Relaxed surfaces of Ir3KO6 (P-31m)

Miller indices refer to the conventional cell with roughly a = 5.4 Å, c = 6.2 Å. A slab's termination, or an adsorbate's site, needn't be the most stable one. Unless it was free, the lattice is the bulk crystal's, which may come from another functional.

A (0001) slab (12 Ir, 4 K and 24 O atoms), relaxed in r2SCAN:
40
Lattice="5.415 0 0 0 9.379 0 0 0 28.2952" pbc="T T F"
K 5.388 0 8.07
O 3.605 0 10.039
O 0.874 1.554 10.014
O 0.831 4.69 9.969
O 0.874 7.825 10.014
O 3.572 3.1 10.085
O 3.572 6.279 10.085
Ir 5.385 3.135 10.944
Ir 2.637 4.69 10.89
Ir 5.385 6.244 10.944
Ir 5.403 0 11.02
Ir 2.67 1.556 10.985
Ir 2.67 7.823 10.985
O 4.444 4.69 11.845
O 4.481 1.577 11.883
O 1.767 3.14 11.894
O 1.767 6.239 11.894
O 4.481 7.802 11.883
O 1.79 0 11.967
K 2.704 4.69 14.1
K 0.003 0 14.195
O 0.918 4.69 16.329
O 0.94 1.55 16.401
O 3.641 3.113 16.412
O 3.641 6.267 16.412
O 0.94 7.829 16.401
O 3.678 0 16.45
Ir 0.037 3.134 17.31
Ir 2.72 4.69 17.275
Ir 0.037 6.245 17.31
Ir 0.07 0 17.405
Ir 2.737 1.555 17.352
Ir 2.737 7.824 17.352
O 4.551 1.589 18.21
O 4.551 7.79 18.21
O 1.877 0 18.326
O 1.833 3.136 18.281
O 4.518 4.69 18.256
O 1.833 6.243 18.281
K 2.735 4.69 20.225

A (2-1-12) slab (15 Ir, 5 K and 30 O atoms, net moment 5.9 μB), relaxed in r2SCAN:
50
Lattice="8.3587 0 0 0 9.379 0 0 0 23.985" pbc="T T F"
O 1.246 1.557 7.728
O 1.293 4.69 7.739
O 1.246 7.822 7.728
Ir 0.088 0 7.901
O 7.175 1.587 7.982
Ir 0.148 3.124 7.961
O 7.182 4.69 7.966
Ir 0.148 6.255 7.961
O 7.175 7.792 7.982
K 3.946 4.69 8.184
O 7.94 0 9.835
K 2.551 0 9.856
Ir 6.638 1.565 9.935
O 7.947 3.127 9.875
Ir 6.639 4.69 9.932
O 7.947 6.252 9.875
Ir 6.638 7.814 9.935
O 5.371 0 10.027
O 5.348 3.126 10.018
O 5.348 6.253 10.018
O 6.142 1.569 11.921
O 6.153 4.69 11.922
O 6.142 7.81 11.921
Ir 4.851 0 11.992
Ir 4.851 3.129 11.992
K 0.671 4.69 11.992
Ir 4.851 6.25 11.992
O 3.56 1.569 12.064
O 3.548 4.69 12.063
O 3.56 7.81 12.064
O 4.331 0 13.958
Ir 3.063 1.565 14.05
O 4.354 3.126 13.967
O 4.354 6.253 13.967
Ir 3.063 7.814 14.05
O 1.761 0 14.15
K 7.15 0 14.129
O 1.755 3.127 14.11
Ir 3.062 4.69 14.053
O 1.755 6.252 14.11
K 5.755 4.69 15.801
O 2.526 1.587 16.003
Ir 1.195 3.124 16.024
O 2.519 4.69 16.019
Ir 1.195 6.255 16.024
O 2.526 7.792 16.003
Ir 1.254 0 16.084
O 0.05 4.69 16.246
O 0.097 1.557 16.257
O 0.097 7.822 16.257

A (20-23) slab (21 Ir, 7 K and 42 O atoms, net moment 1.1 μB), relaxed in r2SCAN with the first 26 atoms held:
70
Lattice="5.415 0 0 2.7075 18.9765 0 0 0 26.3767" pbc="T T F"
O 4.514 1.419 11.252
K 2.707 14.16 11.351
O 3.608 7.924 11.451
Ir 2.707 18.614 11.614
O 4.511 10.329 11.776
O 3.611 16.834 11.974
Ir 5.415 8.547 12.138
O 1.804 0.259 12.302
O 6.318 6.764 12.501
Ir 5.415 17.455 12.663
O 1.807 9.169 12.826
K 2.707 2.933 12.925
O 6.316 15.674 13.024
Ir 2.707 7.388 13.187
O 7.219 18.079 13.349
O 3.611 5.608 13.547
Ir 2.707 16.297 13.712
O 4.511 8.009 13.876
O 3.611 14.514 14.074
Ir 5.415 6.229 14.236
O 4.514 16.919 14.399
K 5.415 10.683 14.498
O 0.901 4.447 14.598
Ir 5.415 15.138 14.761
O 1.804 6.853 14.923
O 6.318 13.358 15.121
O 1.152 2.546 8.064
O 7 13.664 8.109
O 2.679 5.137 8.27
O 6.614 11.246 8.439
Ir 2.644 3.471 8.728
Ir 2.83 12.353 8.732
Ir 5.349 12.806 8.686
O 3.628 1.57 8.895
O 3.971 14.025 8.954
K 4.547 16.776 9.188
O 3.581 10.6 9.46
Ir 5.42 2.126 9.598
O 4.47 3.75 9.591
K 5.044 6.345 9.553
O 0.899 0.289 9.893
Ir 5.465 10.931 10.138
O 1.856 2.63 10.388
O 6.318 9.058 10.401
Ir 2.726 0.828 10.562
O 6.312 17.983 10.903
Ir 2.688 9.745 11.082
O 1.688 11.392 11.088
Ir 2.705 5.088 15.296
O 7.235 15.736 15.444
O 3.598 3.317 15.662
Ir 2.699 13.944 15.808
O 4.465 5.808 15.994
O 3.588 12.157 16.092
K 6.264 18.223 16.11
Ir 5.398 4.02 16.347
O 4.504 14.492 16.438
Ir 5.429 12.745 16.877
O 1.665 1.007 16.959
O 1.826 4.505 17.02
O 6.396 11.128 16.964
Ir 2.788 2.632 17.415
O 7.232 13.335 17.52
Ir 0.32 2.059 17.624
K 2.643 7.294 17.607
Ir 2.791 11.447 17.815
O 4.032 1.218 17.892
O 4.377 3.675 18.083
O 2.767 9.832 18.436
O 4.277 12.416 18.42

A (2-1-13) slab (21 Ir, 7 K and 42 O atoms, net moment 4.5 μB), relaxed in r2SCAN with the first 26 atoms held:
70
Lattice="9.379 0 0 4.6895 10.3209 0 0 0 26.5921" pbc="T T F"
O 3.125 0.514 11.784
O 6.254 0.514 11.784
O 9.379 0.517 11.782
Ir 1.563 1.798 11.956
Ir 4.69 1.798 11.956
Ir 7.816 1.798 11.956
O 3.125 3.081 12.129
O 6.254 3.081 12.129
O 9.379 3.079 12.13
K 9.379 5.893 12.791
O 6.254 8.705 13.454
O 9.379 8.707 13.452
O 12.504 8.705 13.454
Ir 4.69 9.988 13.626
Ir 7.816 9.988 13.626
Ir 10.942 9.988 13.626
O 4.69 0.948 13.801
O 1.565 0.95 13.799
O 7.814 0.95 13.799
K 4.69 3.762 14.462
O 4.69 6.576 15.123
O 7.814 6.574 15.124
O 10.944 6.574 15.124
Ir 6.253 7.857 15.297
Ir 9.379 7.857 15.297
Ir 12.505 7.857 15.297
K 9.379 2.15 7.922
O 9.379 4.836 8.438
O 3.114 4.848 8.455
O 6.265 4.848 8.455
Ir 4.69 6.129 8.636
O 9.379 7.309 8.622
Ir 7.81 6.157 8.675
Ir 10.948 6.157 8.675
O 6.246 7.296 8.666
O 12.512 7.296 8.666
O 1.558 2.678 10.112
O 7.821 2.678 10.112
O 4.69 2.71 10.154
Ir 3.126 3.955 10.28
Ir 6.253 3.955 10.28
Ir 9.379 3.972 10.299
O 4.69 5.251 10.439
K 9.379 9.197 10.406
O 7.809 5.266 10.469
O 10.949 5.266 10.469
K 4.69 7.93 11.248
O 4.69 9.136 15.477
O 7.816 9.15 15.481
O 10.942 9.15 15.481
K 9.379 1.496 16.183
O 3.139 4.419 16.763
O 6.241 4.419 16.763
O 9.379 4.393 16.799
Ir 4.69 5.726 16.992
Ir 7.816 5.703 16.969
Ir 10.942 5.703 16.969
O 6.264 6.959 17.093
O 9.379 6.972 17.125
O 12.494 6.959 17.093
K 9.379 10.046 17.668
O 1.556 2.344 18.521
O 4.69 2.297 18.483
O 7.823 2.344 18.521
Ir 3.124 3.465 18.51
Ir 6.255 3.465 18.51
Ir 9.379 3.514 18.589
O 4.69 4.733 18.764
O 7.789 4.77 18.767
O 10.969 4.77 18.767

A (2-1-11) slab (15 Ir, 5 K and 30 O atoms, net moment 6 μB), relaxed in r2SCAN with the first 17 atoms held:
50
Lattice="8.3587 0 0 3.0968 7.7639 0 0 0 27.2408" pbc="T T F"
Ir 4.851 1.399 11.517
Ir 3.097 3.987 11.517
Ir 9.702 6.575 11.517
O 2.976 2.017 11.983
O 9.58 4.603 11.986
O 7.824 7.193 11.986
K 0.671 0.455 12.763
O 4.974 1.481 13.541
O 3.218 4.071 13.541
O 9.823 6.657 13.543
Ir 3.097 2.099 14.009
Ir 9.702 4.687 14.009
Ir 7.948 7.275 14.009
O 2.976 0.126 14.478
O 1.22 2.717 14.478
O 7.826 5.304 14.475
K 5.522 3.743 15.255
O 0.077 0.052 8.522
O 6.693 2.646 8.555
O 4.937 5.237 8.555
Ir 4.952 3.356 9.048
Ir 6.721 0.78 9.07
K 2.168 1.469 9.12
Ir 3.215 5.953 9.07
O 4.791 1.339 9.465
O 3.019 3.953 9.465
O 9.641 6.534 9.463
K 7.384 5.005 10.163
O 4.978 3.374 11.045
O 6.744 0.796 11.065
O 3.238 5.969 11.065
O 3.186 2.159 16.033
O 9.797 4.75 16.033
O 8.042 7.34 16.033
Ir 3.094 0.206 16.519
Ir 1.338 2.797 16.519
Ir 7.944 5.384 16.515
O 1.218 0.826 17.019
O 7.809 3.404 16.982
O 6.055 5.992 16.982
K 10.224 6.93 18.192
O 3.196 0.244 18.538
O 1.411 2.878 18.538
O 8.029 5.442 18.555
Ir 1.326 0.898 19.009
Ir 7.858 3.437 18.982
Ir 6.103 6.025 18.982
O 7.958 1.605 19.546
O 4.439 6.797 19.546
O 6.197 4.2 19.559

A (10-12) slab (12 Ir, 4 K and 24 O atoms, net moment 1 μB), relaxed in r2SCAN with the first 17 atoms held:
40
Lattice="5.415 0 0 0 11.3363 0 0 0 25.9867" pbc="T T F"
O 4.511 5.392 11.18
Ir 0 3.577 11.292
K 2.707 9.245 11.292
O 0.903 1.761 11.404
O 1.807 4.098 12.059
Ir 2.707 2.283 12.17
O 3.611 0.471 12.28
O 4.511 2.803 12.938
Ir 0 0.99 13.048
O 0.901 10.512 13.159
O 1.804 1.513 13.815
K 0 5.365 13.926
Ir 2.707 11.033 13.926
O 3.611 9.217 14.038
O 4.514 0.218 14.694
Ir 0 9.74 14.804
O 0.903 7.927 14.914
O 1.066 6.692 7.84
O 1.409 9.102 8.335
Ir 5.136 8.203 8.398
Ir 2.673 7.656 8.579
O 3.605 5.78 8.846
O 3.799 9.334 9.007
Ir 0.041 6.106 9.506
K 4.579 0.716 9.559
O 0.931 4.298 9.656
O 1.82 6.705 10.282
Ir 2.707 4.894 10.4
O 3.6 3.07 10.519
O 1.817 10.258 15.574
O 3.583 6.613 15.708
Ir 2.693 8.424 15.678
O 0.975 5.468 16.43
O 4.5 8.875 16.374
K 2.568 1.607 16.5
Ir 0.009 7.084 16.569
Ir 2.787 5.668 17.316
O 1.812 7.578 17.286
O 2.762 3.983 17.704
O 4.272 6.544 18.051
